Relaxed surfaces of Nb7Bi2K (P4/nmm)

Miller indices refer to the conventional cell with roughly a = 4.7 Å, c = 22.4 Å. A slab's termination, or an adsorbate's site, needn't be the most stable one. Unless it was free, the lattice is the bulk crystal's, which may come from another functional.

A (001) slab (4 Bi, 2 K and 14 Nb atoms), relaxed in r2SCAN+rVV10:
20
Lattice="4.8356 0 0 0 4.8356 0 0 0 33.6524" pbc="T T F"
K 1.209 1.209 7.824
Bi 3.627 1.209 10.42
Bi 1.209 3.627 10.42
Nb 1.209 1.209 12.192
Nb 3.627 3.627 12.203
Nb 3.627 1.209 13.656
Nb 1.209 3.627 13.656
Nb 1.209 1.209 15.257
Nb 3.627 3.627 15.255
Nb 3.627 1.209 16.826
Nb 1.209 3.627 16.826
Nb 1.209 1.209 18.397
Nb 3.627 3.627 18.395
Nb 3.627 1.209 19.996
Nb 1.209 3.627 19.996
Nb 1.209 1.209 21.449
Nb 3.627 3.627 21.46
Bi 3.627 1.209 23.232
Bi 1.209 3.627 23.232
K 3.627 3.627 25.829
